Relaxed structures from a DFT study of the gas-phase ligand exchange Nb(CH3)3Cl2 + AlH3 → NbH(CH3)3Cl + AlH2Cl

They can include metastable forms and fragments. Learned potentials proposed many of the starting structures.

A free molecule (3 C, 1 Cl, 10 H and 1 Nb atoms, singlet), relaxed in ωB97X-D3(BJ):
15
pbc="F F F"
Nb -0.615 -0.23 -0.255
C -0.035 -1.638 1.243
H 1.045 -1.783 1.392
H -0.499 -1.304 2.191
H -0.477 -2.611 0.963
C 0.4 0.681 -1.899
H 0.047 0.179 -2.818
H 1.5 0.636 -1.886
H 0.073 1.737 -1.931
C 0.186 1.307 0.99
H -0.074 2.29 0.559
H -0.273 1.233 1.992
H 1.281 1.238 1.091
Cl -2.883 -0.285 -0.609
H 0.323 -1.449 -1.024

The products' complex (1 Al, 3 C, 2 Cl, 12 H and 1 Nb atoms, singlet), relaxed in ωB97X-D3(BJ):
19
pbc="F F F"
Nb -0.167 0.561 -0.04
C -2.245 0.038 0.041
H -2.436 -0.949 0.488
H -2.726 0.092 -0.947
H -2.684 0.821 0.687
C -0.237 -1.295 -1.229
H 0.694 -1.671 -1.683
H -0.97 -1.167 -2.041
H -0.612 -2.084 -0.554
C 0.066 0.546 2.074
H -0.787 1.133 2.46
H 0.052 -0.46 2.523
H 1.006 1.048 2.361
Cl 3.625 1.486 0.035
Cl -0.501 2.743 -0.666
Al 2.419 -0.022 -0.825
H 3.045 -1.186 -1.669
H 1.37 -0.418 0.435
H 1.087 0.783 -1.451

An intermediate (1 Al, 3 C, 2 Cl, 12 H and 1 Nb atoms, singlet), relaxed in ωB97X-D3(BJ):
19
pbc="F F F"
Nb 0.183 -0.141 0.572
C 2.035 0.604 -0.201
H 2.47 1.127 0.671
H 1.87 1.333 -1.012
H 2.743 -0.16 -0.552
C -1.104 -1.812 0.208
H -0.6 -2.736 -0.111
H -1.89 -1.567 -0.525
H -1.572 -1.979 1.197
C -0.705 1.251 1.944
H -0.399 2.287 1.729
H -0.352 0.969 2.95
H -1.806 1.201 1.919
Cl -1.257 1.471 -0.895
Cl 1.323 -1.359 2.134
Al -0.419 0.124 -2.455
H -1.541 -0.824 -3.036
H 0.663 0.881 -3.324
H 0.358 -0.67 -1.215

The reactants' complex (1 Al, 3 C, 2 Cl, 12 H and 1 Nb atoms, singlet), relaxed in ωB97X-D3(BJ):
19
pbc="F F F"
Nb -0.237 0.886 0.186
C -1.582 -0.771 -0.139
H -2.187 -0.667 0.785
H -1.185 -1.792 -0.194
H -2.249 -0.585 -0.994
C -0.037 0.985 2.305
H -0.661 0.213 2.787
H 0.986 0.913 2.695
H -0.453 1.982 2.54
C 0.468 -0.078 -1.883
H 1.424 0.18 -2.372
H -0.219 0.724 -2.2
H 0.042 -0.993 -2.331
Cl 1.647 2.131 -0.314
Cl -2 2.334 -0.152
Al 1.485 -1.249 -0.48
H 0.95 -2.74 -0.571
H 3.035 -0.942 -0.536
H 0.773 -0.534 0.87
